Relaxed structures from a DFT study of an O vacancy holding one H in amorphous In-Ga-Zn oxide (In:Ga:Zn = 1:1:2)

They can include metastable forms and reference structures, such as a clean host or a free molecule. Learned potentials proposed many of the starting structures, and made any amorphous part.

A periodic cell (Ga18HIn18O89Zn36, charge -1), relaxed in HSE06:
162
Lattice="12.7268 0 0 0 12.7268 0 0 0 12.7268" pbc="T T T"
O 5.174 10.071 0.01
O 2.507 8.648 0.127
In 4.478 2.43 0.388
O 4.468 0.325 0.551
Zn 10.853 10.022 0.622
Ga 10.574 2.386 0.731
O 3.495 6.046 0.682
Ga 2.12 4.855 0.809
O 11.199 0.459 0.928
Zn 7.806 0.957 0.871
O 7.855 4.934 1.034
Ga 9.619 5.449 1.012
In 5.64 5.896 0.981
Zn 0.526 0.379 1.092
O 12.286 8.676 1.107
O 10.917 4.185 1.248
Zn 8.093 10.921 1.243
O 1.205 11.391 1.291
Zn 8.113 8.082 1.541
O 0.631 2.19 1.599
O 6.407 1.979 1.744
Zn 2.948 7.744 1.765
In 5.294 9.629 2.097
O 9.572 6.843 2.169
O 8.708 12.509 2.245
Zn 7.126 3.675 2.44
O 4.954 7.63 2.366
O 10.902 10.786 2.432
O 6.195 11.433 2.407
O 3.842 2.461 2.493
O 1.504 4.683 2.499
In 4.998 0.536 2.618
Ga 10.543 12.657 2.611
O 10.503 2.072 2.72
In 12.371 3.732 2.79
O 5.65 4.927 2.828
O 8.271 9.532 2.813
Ga 2.162 11.269 2.803
O 3.39 9.94 2.861
Zn 0.019 8.757 3.014
Zn 2.007 1.967 3.065
O 2.867 0.13 3.338
O 1.703 7.723 3.34
Ga 9.904 9.813 3.639
Ga 10.458 6.672 3.772
O 11.885 5.481 3.868
O 11.059 8.404 3.948
O 8.247 3.797 3.987
O 0.919 10.449 4.013
Ga 9.42 2.455 4.132
In 4.428 3.656 4.086
Zn 1.662 5.868 4.053
In 7.455 11.748 4.118
O 11.538 0 4.202
In 5.065 6.728 4.293
O 0.682 2.694 4.418
O 5.65 0.411 4.611
O 8.352 0.951 4.599
O 3.526 5.417 4.633
In 2.557 9.187 4.782
O 9.21 10.831 5.015
O 6.932 6.832 5.069
Ga 12.485 11.437 5.116
Zn 3.681 0.162 5.254
O 9.69 6.029 5.279
O 4.402 8.439 5.311
Zn 12.155 1.53 5.35
Zn 7.845 5.139 5.36
O 6.562 10.283 5.354
Zn 6.804 1.83 5.465
O 3.349 2.145 5.472
O 5.853 3.48 5.603
Zn 7.385 8.581 5.581
O 10.414 2.465 5.716
Zn 11.829 5.387 5.848
O 3.489 11.043 5.757
O 1.12 5.265 5.943
O 11.705 10.101 6.1
O 0.643 12.689 6.136
Zn 9.37 0.731 6.218
Ga 4.948 10.028 6.167
In 1.765 3.311 6.26
O 1.542 8.341 6.378
Zn 4.708 2.731 7
Zn 9.529 6.766 7.037
O 11.588 7.261 7.016
Ga 12.625 8.791 6.975
In 9.817 10.379 7.029
Zn 2.026 6.581 7.068
O 8.687 8.617 7.051
O 7.983 1.779 7.17
O 10.379 12.315 7.231
Zn 9.539 3.396 7.388
O 8.336 4.971 7.375
O 0.376 2.257 7.495
O 11.342 4.654 7.587
O 3.845 6.547 7.691
Ga 0.757 0.484 7.853
O 5.338 1.089 7.918
O 3.172 3.572 7.87
O 5.249 9.62 7.923
Ga 7.12 0.954 8.553
Ga 3.958 5.042 8.647
Ga 11.727 6.266 8.617
Zn 4.948 7.846 8.598
O 0.138 9.52 8.645
O 2.263 0.089 8.897
Zn 10.529 0.38 8.876
O 5.67 4.341 8.892
Ga 7.276 5.276 8.87
O 0.902 6.572 8.876
O 6.781 7.046 8.892
O 10.228 2.354 9.002
O 7.485 11.926 8.976
In 12.061 3.294 9.107
O 9.907 6.935 9.165
In 8.36 8.379 9.176
O 9.797 10.003 9.293
Zn 6.033 10.664 9.265
O 12.468 12.651 9.339
In 4.166 0.501 9.455
In 1.563 8.475 9.701
O 7.226 1.901 10.117
O 3.57 8.213 10.149
Zn 11.536 9.649 10.123
O 11.678 5.165 10.161
O 0.99 3.326 10.306
O 3.163 5.239 10.318
Ga 1.301 12.137 10.349
Zn 5.808 3.16 10.415
O 8.213 4.653 10.403
Zn 1.004 5.362 10.521
O 7.177 9.509 10.491
O 4.828 11.629 10.541
O 9.732 0.137 10.622
Zn 9.084 2.078 10.649
Zn 2.861 3.324 10.621
Zn 9.864 5.596 10.638
O 4.233 2.033 10.791
O 1.972 10.517 10.812
In 8.517 11.182 10.812
O 0.013 8.326 11.117
Zn 3.868 6.674 11.464
In 11.533 0.184 11.592
Zn 3.693 9.609 11.552
O 11.872 10.847 11.732
O 0.95 0.505 11.788
O 11.487 2.315 11.802
O 5.7 6.968 11.975
Zn 7.63 3.928 12.139
Zn 0.705 2.563 12.161
Zn 6.718 8.583 12.217
O 5.678 3.914 12.299
H 9.951 6.168 12.271
Ga 5.463 11.873 12.287
O 0.809 5.574 12.448
O 7.267 12.169 12.392
O 9.149 10.113 12.544
O 8.855 2.356 12.648
In 0.888 9.898 12.585
O 2.581 3.292 12.65
Zn 0.004 7.203 12.705

A periodic cell (Ga18In18O90Zn36), relaxed in r2SCAN:
162
Lattice="12.7268 0 0 0 12.7268 0 0 0 12.7268" pbc="T T T"
O 2.647 8.587 0.026
O 5.261 10.029 0.114
In 4.425 2.453 0.419
O 4.46 0.318 0.534
Zn 10.902 10.226 0.588
Ga 10.583 2.361 0.713
Ga 2.032 4.973 0.843
O 3.491 6.085 0.79
O 11.166 0.426 0.909
Zn 7.794 0.975 0.881
In 5.617 5.83 1.043
Zn 9.178 8.164 0.964
Zn 0.545 0.271 1.067
O 7.836 4.926 1.073
Ga 9.62 5.402 1.135
O 12.118 8.635 1.07
O 10.939 4.146 1.24
Zn 8.073 10.927 1.191
O 1.19 11.252 1.233
O 0.6 2.086 1.606
O 6.388 1.965 1.764
Zn 3.036 7.861 1.792
O 9.525 6.75 2.338
O 6.213 11.505 2.326
O 8.684 12.507 2.256
O 5.107 7.624 2.398
O 8.264 9.312 2.379
O 10.813 10.799 2.427
O 3.792 2.411 2.526
Zn 7.106 3.642 2.482
O 1.492 4.616 2.536
In 4.939 0.526 2.627
In 5.491 9.616 2.592
Ga 10.527 12.688 2.632
O 10.486 2.05 2.74
In 12.36 3.68 2.825
O 3.397 9.837 2.837
Ga 2.163 11.186 2.754
O 5.617 4.865 2.899
Zn 12.675 8.687 2.946
Zn 1.956 1.9 3.073
O 2.84 0.056 3.331
O 1.645 7.698 3.293
Ga 9.756 9.711 3.486
O 11.918 5.456 3.92
Ga 10.475 6.636 3.875
O 10.995 8.41 3.942
O 8.222 3.791 4.029
O 0.88 10.421 3.973
In 4.342 3.616 4.136
Zn 1.591 5.849 4.058
In 7.421 11.876 4.076
Ga 9.43 2.477 4.17
O 11.478 12.704 4.246
In 5.071 6.638 4.325
O 0.67 2.635 4.451
O 5.646 0.406 4.642
O 8.35 0.978 4.663
O 3.456 5.399 4.662
O 6.307 10.049 4.743
In 2.455 9.12 4.768
O 8.96 10.586 4.92
O 6.936 6.823 5.123
Ga 12.483 11.416 5.101
Zn 3.62 0.139 5.293
O 4.281 8.323 5.317
Zn 12.13 1.502 5.407
Zn 7.822 5.124 5.413
O 9.717 5.937 5.365
Zn 7.447 8.612 5.448
Zn 6.768 1.887 5.484
O 3.332 2.095 5.549
O 5.801 3.514 5.655
O 3.479 11.001 5.708
O 10.416 2.498 5.761
Zn 11.811 5.323 5.91
O 1.087 5.242 5.979
Ga 4.916 9.928 6.022
O 11.676 10.088 6.082
O 0.632 12.665 6.153
Zn 9.319 0.845 6.335
In 1.736 3.29 6.33
O 1.508 8.319 6.414
O 11.564 7.252 7.037
O 8.634 8.628 6.997
Ga 12.589 8.785 6.996
In 9.789 10.366 6.959
Zn 4.687 2.774 7.086
Zn 2.02 6.551 7.067
Zn 9.506 6.76 7.07
O 7.912 1.872 7.211
O 10.323 12.305 7.195
O 8.297 4.988 7.425
Zn 9.556 3.471 7.451
O 0.336 2.239 7.564
O 11.326 4.636 7.669
O 3.831 6.583 7.708
O 5.465 9.614 7.741
Ga 0.743 0.466 7.881
O 3.146 3.624 7.943
O 5.274 1.121 8.006
Ga 7.064 1.028 8.598
Zn 4.949 7.9 8.551
O 0.135 9.546 8.649
Ga 3.931 5.111 8.73
Ga 11.712 6.275 8.658
O 2.245 0.034 8.924
Zn 10.492 0.346 8.865
O 5.641 4.365 8.945
Ga 7.253 5.295 8.93
O 0.904 6.564 8.89
O 7.456 11.987 8.949
O 10.195 2.327 9.02
O 6.736 7.069 8.974
O 9.873 6.973 9.133
In 8.322 8.402 9.12
Zn 5.968 10.767 9.145
In 12.025 3.3 9.242
O 9.765 10.021 9.28
O 12.426 12.623 9.358
In 4.111 0.535 9.573
In 1.585 8.462 9.685
O 3.66 8.329 10.121
Zn 11.513 9.624 10.099
O 7.179 1.924 10.197
O 11.633 5.236 10.244
O 0.992 3.401 10.38
O 3.171 5.373 10.416
O 7.108 9.596 10.38
Ga 1.265 12.085 10.372
Zn 5.779 3.214 10.482
O 8.219 4.698 10.456
O 9.704 0.131 10.63
Zn 0.972 5.447 10.611
O 4.807 11.582 10.598
Zn 9.058 2.093 10.656
Zn 2.862 3.456 10.695
Zn 9.808 5.768 10.724
O 1.922 10.465 10.835
In 8.507 11.175 10.759
O 4.191 2.102 10.871
O 12.678 8.279 11.084
In 11.547 0.207 11.55
Zn 3.696 9.791 11.534
Zn 3.75 6.874 11.627
O 11.846 10.846 11.707
O 0.972 0.503 11.793
O 11.504 2.328 11.773
Zn 6.272 8.695 11.813
O 5.731 6.976 12.073
Zn 0.735 2.56 12.216
Zn 7.633 3.943 12.161
O 5.665 3.954 12.369
Ga 5.503 11.828 12.375
O 7.332 12.125 12.395
O 0.75 5.744 12.507
O 10.032 6.652 12.482
Zn 12.048 7.029 12.527
O 9.114 9.847 12.538
In 0.854 9.648 12.575
O 8.851 2.351 12.656
O 2.541 3.381 12.709

A periodic cell (Ga18HIn18O89Zn36, charge +1), relaxed in r2SCAN:
162
Lattice="12.7268 0 0 0 12.7268 0 0 0 12.7268" pbc="T T T"
O 10.28 4.999 0.064
In 4.487 2.385 0.377
O 4.507 0.282 0.535
Ga 10.381 3.174 0.463
Zn 10.739 9.809 0.54
Ga 9.061 6.168 0.816
Zn 7.93 0.935 0.879
Ga 2.137 4.872 0.873
O 3.424 6.193 0.905
O 7.548 5.098 1.037
In 5.515 5.836 0.985
O 12.227 8.544 1.06
Zn 0.613 0.24 1.189
O 11.378 0.221 1.17
Zn 8.052 10.786 1.259
O 1.355 11.251 1.262
O 0.838 2.056 1.645
O 6.507 1.977 1.698
Zn 2.59 7.861 1.738
In 5.319 9.602 2.097
O 8.766 12.374 2.242
O 10.569 2.957 2.334
Zn 7.062 3.714 2.435
O 5.724 7.61 2.436
O 6.259 11.392 2.401
O 3.952 2.394 2.53
O 10.888 10.407 2.467
In 5.129 0.52 2.591
O 1.568 4.633 2.565
O 9.231 6.53 2.585
Ga 10.593 12.24 2.616
O 8.157 9.318 2.746
O 3.36 9.627 2.757
Ga 2.268 11.129 2.803
In 12.582 3.499 2.877
O 5.552 4.92 2.931
Zn 12.57 8.749 2.999
Zn 2.18 1.762 3.068
Zn 7.621 7.478 3.078
O 3.062 12.689 3.324
O 1.528 7.657 3.363
Ga 9.767 9.529 3.651
Ga 9.585 2.619 3.896
O 11.955 5.256 3.888
Ga 10.511 6.393 3.875
O 8.101 3.658 4.049
O 10.978 8.174 4.024
O 0.94 10.382 3.984
Zn 1.483 5.807 4.148
In 7.54 11.835 4.148
O 11.575 12.637 4.135
In 4.374 3.639 4.167
In 5.014 6.652 4.332
O 0.936 2.515 4.442
O 8.646 1.052 4.495
O 5.866 0.518 4.594
O 3.421 5.413 4.732
In 2.455 9.049 4.818
O 7.035 6.903 4.94
O 9.187 10.713 4.959
Ga 12.513 11.36 5.103
Zn 7.024 2.079 5.25
Zn 3.843 0.167 5.276
Zn 12.312 1.41 5.293
O 10.767 2.658 5.345
O 4.373 8.402 5.261
O 6.527 10.302 5.275
O 9.706 5.683 5.351
Zn 7.724 5.02 5.484
O 3.523 2.113 5.553
O 3.476 11.039 5.645
O 5.93 3.665 5.666
Zn 7.342 8.663 5.733
Zn 11.616 4.676 5.815
O 0.971 5.098 6.014
Ga 4.912 10.03 6.08
O 11.663 10.072 6.076
O 0.675 12.617 6.117
Zn 9.598 1.065 6.177
In 1.868 3.242 6.332
O 1.441 8.235 6.406
Zn 9.542 6.765 6.914
Ga 12.536 8.761 7.017
In 9.794 10.478 7.021
O 8.098 2.002 7.108
Zn 4.855 2.852 7.085
Zn 1.896 6.452 7.092
O 8.712 8.603 7.068
O 11.414 7.329 7.19
O 10.364 12.448 7.189
O 0.374 2.213 7.474
O 8.236 5.16 7.486
O 11.173 4.584 7.69
O 3.756 6.594 7.709
Ga 0.755 0.43 7.842
Zn 9.337 3.572 7.799
O 5.274 9.644 7.83
O 5.382 1.11 7.86
O 3.231 3.589 7.951
Ga 7.182 1.026 8.414
Zn 4.88 7.913 8.582
O 0.153 9.584 8.631
Ga 3.908 5.131 8.74
Ga 11.642 6.252 8.69
O 7.587 12.002 8.841
O 2.262 0.101 8.916
Zn 10.539 0.338 8.931
O 5.634 4.429 8.945
O 0.861 6.546 8.878
Ga 7.202 5.425 9.018
O 6.718 7.19 9.043
O 10.208 2.345 9.108
In 12.101 3.232 9.131
Zn 6.107 10.783 9.058
In 8.483 8.357 9.204
O 9.821 10.081 9.251
O 12.449 12.652 9.317
In 4.187 0.519 9.415
O 9.958 6.933 9.507
In 1.557 8.458 9.643
O 7.191 1.925 10.015
O 3.591 8.337 10.114
Zn 11.551 9.687 10.095
O 11.744 5.096 10.189
O 7.189 9.633 10.326
O 1.034 3.246 10.351
Zn 5.792 3.17 10.404
O 3.125 5.347 10.429
Ga 1.24 12.196 10.369
O 8.18 4.705 10.457
Zn 1.008 5.319 10.542
O 4.866 11.595 10.496
O 9.754 0.176 10.701
Zn 8.989 2.052 10.656
Zn 2.904 3.378 10.658
O 4.237 2.025 10.801
Zn 9.953 5.449 10.832
O 1.914 10.565 10.817
In 8.548 11.216 10.803
O 12.724 8.3 11.088
Zn 3.659 9.838 11.442
Zn 3.63 6.927 11.621
Zn 6.333 8.632 11.634
O 0.869 0.494 11.847
O 11.771 10.815 11.763
In 11.445 0.223 11.856
O 11.537 2.397 12.021
O 5.556 7.057 12.056
Zn 0.788 2.512 12.242
Zn 7.53 4 12.157
Ga 5.531 11.889 12.241
O 5.575 3.96 12.287
O 7.322 12.213 12.367
O 0.808 5.511 12.492
In 0.82 9.827 12.534
O 9.023 10.03 12.519
O 8.754 2.461 12.595
Zn 12.593 7.081 12.612
H 8.891 7.372 12.564
O 2.631 3.337 12.688
O 2.542 8.583 12.691
O 5.244 10.053 12.708

A periodic cell (Ga18HIn18O89Zn36, charge +1), relaxed in HSE06:
162
Lattice="12.7268 0 0 0 12.7268 0 0 0 12.7268" pbc="T T T"
O 10.267 4.983 0.062
In 4.481 2.393 0.383
O 4.53 0.302 0.538
Ga 10.372 3.167 0.478
Zn 10.748 9.818 0.528
Ga 9.068 6.16 0.819
Zn 7.918 0.93 0.886
Ga 2.134 4.879 0.864
O 3.429 6.188 0.902
O 7.545 5.112 1.035
In 5.514 5.835 0.983
O 12.245 8.562 1.054
Zn 0.608 0.241 1.181
O 11.378 0.199 1.177
Zn 8.067 10.785 1.256
O 1.367 11.258 1.263
O 6.513 1.978 1.719
O 0.836 2.054 1.657
Zn 2.605 7.865 1.734
In 5.317 9.615 2.106
O 8.766 12.365 2.25
O 10.573 2.946 2.344
Zn 7.068 3.726 2.441
O 5.71 7.627 2.431
O 6.25 11.394 2.408
O 3.963 2.407 2.533
O 1.532 4.65 2.542
O 10.872 10.403 2.458
In 5.138 0.532 2.59
O 9.23 6.532 2.583
Ga 10.588 12.229 2.622
O 8.152 9.313 2.736
O 3.366 9.637 2.754
Ga 2.275 11.133 2.803
In 12.579 3.498 2.877
O 5.558 4.933 2.922
Zn 12.572 8.736 2.996
Zn 2.189 1.776 3.071
Zn 7.611 7.476 3.068
O 3.071 12.694 3.309
O 1.539 7.667 3.362
Ga 9.76 9.523 3.637
Ga 9.586 2.608 3.906
O 11.926 5.237 3.888
Ga 10.5 6.392 3.879
O 10.971 8.171 4.005
O 0.952 10.391 3.986
O 8.113 3.656 4.054
Zn 1.506 5.808 4.135
In 7.532 11.821 4.145
O 11.569 12.616 4.139
In 4.392 3.649 4.162
In 5.016 6.669 4.317
O 0.927 2.525 4.44
O 8.636 1.04 4.489
O 5.864 0.504 4.586
O 3.444 5.419 4.699
In 2.455 9.054 4.813
O 7.022 6.911 4.932
O 9.171 10.686 4.955
Ga 12.52 11.355 5.108
O 4.365 8.405 5.248
Zn 3.852 0.162 5.253
Zn 12.313 1.401 5.272
Zn 7.029 2.064 5.251
O 6.518 10.301 5.276
O 10.756 2.627 5.355
O 9.701 5.707 5.363
O 3.507 2.121 5.531
Zn 7.736 5.03 5.482
O 3.473 11.033 5.639
O 5.922 3.638 5.653
Zn 7.346 8.667 5.74
Zn 11.629 4.691 5.814
O 0.993 5.1 6.001
Ga 4.905 10.027 6.077
O 11.675 10.071 6.085
O 0.657 12.621 6.124
Zn 9.581 1.045 6.175
In 1.868 3.246 6.323
O 1.442 8.239 6.388
Zn 9.551 6.757 6.949
Ga 12.549 8.76 7.021
In 9.805 10.456 7.008
O 8.092 1.98 7.118
Zn 4.837 2.827 7.067
Zn 1.897 6.465 7.094
O 8.714 8.605 7.075
O 11.431 7.33 7.193
O 10.308 12.421 7.204
O 0.405 2.223 7.488
O 8.231 5.141 7.492
O 11.184 4.585 7.685
O 3.755 6.592 7.717
Ga 0.776 0.441 7.842
Zn 9.335 3.556 7.803
O 5.266 9.65 7.825
O 5.37 1.109 7.89
O 3.233 3.601 7.925
Ga 7.172 1.026 8.431
Zn 4.879 7.916 8.578
O 0.172 9.576 8.631
Ga 3.912 5.125 8.732
Ga 11.651 6.253 8.688
O 2.266 0.105 8.929
Zn 10.556 0.333 8.93
O 0.862 6.557 8.884
O 7.558 12.011 8.887
O 5.633 4.444 8.961
Ga 7.202 5.428 9.021
O 6.729 7.193 9.033
O 10.23 2.343 9.112
In 12.107 3.242 9.115
Zn 6.094 10.773 9.076
In 8.481 8.363 9.204
O 9.818 10.073 9.248
O 12.46 12.64 9.292
In 4.18 0.52 9.438
O 9.941 6.923 9.467
In 1.553 8.459 9.659
O 7.205 1.949 10.013
O 3.578 8.338 10.117
Zn 11.56 9.709 10.086
O 11.739 5.096 10.177
O 7.195 9.623 10.332
O 1.018 3.248 10.353
Zn 5.787 3.172 10.405
O 3.127 5.338 10.418
Ga 1.226 12.194 10.365
O 8.171 4.717 10.463
Zn 1.005 5.315 10.537
O 4.857 11.604 10.511
O 9.764 0.16 10.704
Zn 8.999 2.033 10.662
Zn 2.89 3.382 10.672
O 4.23 2.032 10.8
Zn 9.946 5.449 10.819
O 1.907 10.576 10.825
In 8.542 11.215 10.797
O 0 8.318 11.085
Zn 3.647 9.835 11.452
Zn 3.645 6.917 11.61
Zn 6.343 8.64 11.661
O 0.846 0.492 11.837
O 11.786 10.826 11.761
In 11.432 0.221 11.874
O 11.526 2.381 12.049
O 5.561 7.058 12.068
Zn 0.776 2.506 12.242
Zn 7.538 4 12.164
Ga 5.533 11.888 12.249
O 5.582 3.944 12.302
O 7.32 12.206 12.368
O 0.822 5.533 12.481
In 0.825 9.844 12.537
O 9.03 10.039 12.504
O 8.754 2.455 12.602
Zn 12.61 7.103 12.602
H 8.918 7.371 12.563
O 2.627 3.336 12.698
O 2.529 8.591 12.692
O 5.245 10.056 12.719

A periodic cell (Ga18HIn18O89Zn36, charge +1), relaxed in r2SCAN:
162
Lattice="12.7268 0 0 0 12.7268 0 0 0 12.7268" pbc="T T T"
O 5.319 10.025 0.134
In 4.509 2.463 0.404
O 4.448 0.33 0.539
Zn 10.59 9.801 0.501
Ga 10.619 2.419 0.698
Zn 7.81 0.994 0.848
Ga 2.172 4.977 0.841
Ga 9.732 5.601 0.821
O 3.599 6.235 0.828
O 11.207 0.455 0.914
In 5.696 5.815 0.907
O 12.097 8.533 1.002
Zn 0.553 0.248 1.093
O 7.868 5.024 1.059
O 10.98 4.202 1.236
Zn 8.058 10.942 1.241
O 1.191 11.22 1.243
O 0.678 2.082 1.562
O 6.402 2.022 1.708
Zn 2.743 7.924 1.738
O 5.821 7.597 2.333
O 10.711 10.686 2.291
O 6.231 11.539 2.332
O 8.685 12.515 2.251
Zn 7.17 3.7 2.432
O 9.498 6.619 2.356
O 3.808 2.415 2.518
O 1.516 4.656 2.479
In 5.494 9.643 2.511
In 4.975 0.559 2.614
O 8.124 9.336 2.618
Ga 10.539 12.6 2.555
O 10.531 2.074 2.721
O 3.402 9.697 2.74
Ga 2.205 11.132 2.735
In 12.393 3.663 2.78
O 5.627 4.882 2.837
Zn 7.784 7.385 2.777
Zn 12.617 8.724 2.893
Zn 1.993 1.857 3.066
O 1.568 7.69 3.283
O 2.891 12.725 3.304
Ga 9.758 9.678 3.496
Ga 10.585 6.548 3.819
O 12.049 5.438 3.946
O 10.986 8.357 3.916
O 0.906 10.384 3.95
Ga 9.465 2.443 4.142
In 4.336 3.64 4.109
O 8.14 3.674 4.094
Zn 1.555 5.825 4.065
In 7.42 11.878 4.109
O 11.512 12.626 4.147
In 5.149 6.619 4.229
O 0.7 2.614 4.411
O 5.667 0.469 4.628
O 3.481 5.465 4.571
O 8.389 0.945 4.677
O 7.19 6.939 4.729
In 2.446 9.06 4.765
O 6.284 10.113 4.775
O 8.953 10.508 4.982
Ga 12.506 11.386 5.085
O 4.335 8.294 5.179
Zn 3.672 0.113 5.264
Zn 12.128 1.463 5.302
O 9.81 5.869 5.325
Zn 6.834 2.009 5.394
Zn 7.922 5.14 5.374
Zn 7.566 8.785 5.409
O 3.339 2.081 5.531
O 5.776 3.584 5.639
O 3.462 10.947 5.641
O 10.463 2.496 5.726
O 1.127 5.205 6.004
Zn 11.848 5.273 5.957
Ga 4.902 9.887 6.013
O 11.672 10.055 6.038
O 0.605 12.675 6.126
In 1.745 3.244 6.346
Zn 9.331 0.882 6.368
O 1.501 8.27 6.41
Zn 4.693 2.764 7.043
Zn 9.54 6.788 7.004
O 8.629 8.579 7.036
Ga 12.576 8.759 6.973
In 9.818 10.363 7.006
Zn 2.044 6.515 7.109
O 11.514 7.254 7.097
O 7.942 1.984 7.181
O 10.351 12.319 7.173
O 8.34 5.104 7.399
Zn 9.585 3.499 7.453
O 0.362 2.246 7.608
O 11.323 4.646 7.729
O 3.881 6.596 7.704
O 5.39 9.573 7.744
Ga 0.742 0.465 7.861
O 3.186 3.632 7.947
O 5.29 1.145 7.98
Ga 7.085 1.09 8.541
O 0.104 9.582 8.599
Ga 4.01 5.11 8.71
Ga 11.671 6.287 8.736
Zn 4.95 7.892 8.662
Zn 10.538 0.356 8.85
O 2.276 0.058 8.893
O 5.72 4.376 8.932
O 0.899 6.588 8.873
O 7.421 12.032 8.871
O 10.216 2.329 8.998
Ga 7.344 5.292 8.963
Zn 5.963 10.764 9.097
O 6.734 7.037 9.198
In 8.355 8.382 9.174
O 9.753 10.058 9.228
In 12.037 3.278 9.3
O 12.449 12.601 9.348
O 9.934 7.006 9.372
In 4.153 0.531 9.554
In 1.551 8.524 9.633
Zn 11.471 9.62 10.053
O 7.236 1.941 10.16
O 3.597 8.291 10.16
O 11.709 5.224 10.314
O 7.096 9.642 10.297
Ga 1.305 12.112 10.335
O 1.044 3.36 10.411
O 3.236 5.362 10.4
Zn 5.84 3.211 10.455
O 8.331 4.716 10.465
Zn 1.043 5.391 10.506
O 9.717 0.15 10.601
Zn 9.107 2.117 10.648
O 4.782 11.555 10.599
Zn 2.925 3.439 10.67
In 8.438 11.271 10.691
O 1.897 10.472 10.818
O 4.262 2.094 10.867
Zn 9.929 5.82 11.012
O 12.648 8.286 11.026
H 6.379 6.865 11.195
Zn 3.758 9.766 11.521
In 11.527 0.132 11.584
O 11.53 2.295 11.745
Zn 3.214 6.929 11.668
O 0.954 0.443 11.802
O 11.648 10.746 11.756
O 6.225 7.198 12.1
Zn 6.909 9.01 12.142
Zn 0.788 2.5 12.218
Zn 7.729 3.969 12.168
O 5.719 4.021 12.317
O 1.102 5.939 12.388
Zn 12.192 6.979 12.446
Ga 5.486 11.847 12.37
O 7.291 12.213 12.36
In 0.732 9.73 12.518
O 8.765 9.869 12.471
O 8.884 2.371 12.653
O 2.645 3.413 12.696
O 2.547 8.623 12.701

A periodic cell (Ga18HIn18O89Zn36, charge +1), relaxed in HSE06:
162
Lattice="12.7268 0 0 0 12.7268 0 0 0 12.7268" pbc="T T T"
O 5.319 10.029 0.126
In 4.51 2.465 0.408
O 4.47 0.344 0.538
Zn 10.598 9.816 0.495
Ga 10.606 2.407 0.727
Ga 2.186 4.98 0.831
Ga 9.739 5.595 0.838
O 3.609 6.236 0.818
O 11.209 0.434 0.929
Zn 7.8 0.987 0.852
In 5.697 5.808 0.905
O 12.114 8.554 1.001
Zn 0.538 0.248 1.092
O 7.876 5.025 1.059
Zn 8.056 10.937 1.241
O 1.201 11.225 1.247
O 10.972 4.185 1.274
O 0.675 2.085 1.573
O 6.4 2.023 1.717
Zn 2.757 7.937 1.734
O 5.805 7.608 2.337
O 10.688 10.687 2.288
O 6.218 11.53 2.341
O 8.672 12.503 2.258
Zn 7.175 3.707 2.436
O 9.494 6.615 2.367
O 3.821 2.424 2.522
O 1.509 4.682 2.461
In 5.491 9.646 2.525
In 4.984 0.566 2.608
O 8.116 9.331 2.621
Ga 10.522 12.597 2.562
O 10.497 2.037 2.721
O 3.409 9.708 2.739
Ga 2.212 11.136 2.736
In 12.411 3.683 2.775
O 5.634 4.895 2.829
Zn 7.775 7.386 2.776
Zn 12.622 8.727 2.896
Zn 2.001 1.866 3.065
O 2.901 0.002 3.288
O 1.581 7.706 3.283
Ga 9.749 9.677 3.491
Ga 10.582 6.556 3.822
O 12.04 5.443 3.942
O 10.983 8.362 3.901
O 0.918 10.395 3.956
Ga 9.448 2.42 4.144
In 4.355 3.644 4.102
O 8.147 3.668 4.099
Zn 1.577 5.835 4.055
In 7.412 11.865 4.104
O 11.508 12.608 4.146
In 5.15 6.63 4.217
O 0.69 2.629 4.401
O 3.505 5.463 4.545
O 5.659 0.453 4.615
O 8.374 0.922 4.678
O 7.176 6.938 4.727
In 2.45 9.068 4.762
O 6.283 10.115 4.788
O 8.947 10.496 4.979
Ga 12.507 11.383 5.09
Zn 3.675 0.108 5.239
O 4.332 8.299 5.165
Zn 12.127 1.457 5.272
O 9.81 5.898 5.332
Zn 6.83 1.981 5.41
Zn 7.944 5.15 5.368
Zn 7.566 8.782 5.413
O 3.317 2.085 5.515
O 5.761 3.545 5.63
O 3.458 10.939 5.636
O 10.452 2.467 5.719
O 1.148 5.21 5.991
Zn 11.87 5.304 5.95
Ga 4.894 9.884 6.013
O 11.679 10.056 6.05
O 0.586 12.678 6.133
In 1.748 3.255 6.33
Zn 9.324 0.867 6.363
O 1.504 8.278 6.394
Zn 4.667 2.741 7.032
Zn 9.55 6.78 7.032
O 8.634 8.582 7.04
Ga 12.59 8.761 6.976
In 9.822 10.346 7
Zn 2.046 6.53 7.111
O 11.536 7.253 7.089
O 7.939 1.961 7.189
O 10.301 12.294 7.196
O 8.336 5.088 7.402
Zn 9.585 3.487 7.455
O 0.396 2.256 7.604
O 11.333 4.647 7.709
O 3.88 6.592 7.715
O 5.371 9.582 7.745
Ga 0.758 0.475 7.858
O 3.183 3.644 7.924
O 5.284 1.148 8.007
Ga 7.081 1.093 8.558
O 0.117 9.574 8.6
Ga 4.006 5.104 8.708
Ga 11.683 6.285 8.724
Zn 4.949 7.893 8.659
O 2.277 0.069 8.908
Zn 10.555 0.35 8.855
O 0.899 6.602 8.876
O 7.406 12.042 8.903
O 10.246 2.328 9.001
O 5.714 4.394 8.95
Ga 7.34 5.298 8.96
Zn 5.962 10.763 9.102
O 6.748 7.046 9.185
In 8.361 8.384 9.168
O 9.752 10.046 9.226
In 12.057 3.288 9.253
O 9.93 6.995 9.331
O 12.459 12.607 9.332
In 4.147 0.535 9.568
In 1.542 8.528 9.65
Zn 11.479 9.64 10.05
O 7.253 1.964 10.158
O 3.576 8.289 10.165
O 11.712 5.213 10.284
O 7.109 9.639 10.29
Ga 1.289 12.116 10.334
O 1.025 3.349 10.414
O 3.221 5.351 10.39
Zn 5.837 3.21 10.456
O 8.313 4.727 10.468
Zn 1.033 5.382 10.499
O 9.726 0.133 10.604
O 4.777 11.569 10.6
Zn 9.126 2.103 10.656
Zn 2.908 3.437 10.687
In 8.435 11.269 10.69
O 1.887 10.483 10.819
O 4.257 2.098 10.866
Zn 9.929 5.798 10.981
O 12.653 8.3 11.032
H 6.408 6.847 11.22
Zn 3.746 9.767 11.524
In 11.514 0.137 11.604
Zn 3.194 6.924 11.664
O 0.93 0.44 11.799
O 11.51 2.281 11.785
O 11.662 10.759 11.754
O 6.266 7.184 12.119
Zn 6.906 9.015 12.133
Zn 0.764 2.496 12.221
Zn 7.732 3.966 12.174
O 5.718 4.013 12.333
O 1.119 5.944 12.377
Ga 5.486 11.847 12.367
O 7.287 12.208 12.357
Zn 12.22 7.001 12.461
In 0.737 9.75 12.519
O 8.769 9.88 12.465
O 8.881 2.365 12.664
O 2.647 3.408 12.706
O 2.533 8.632 12.702
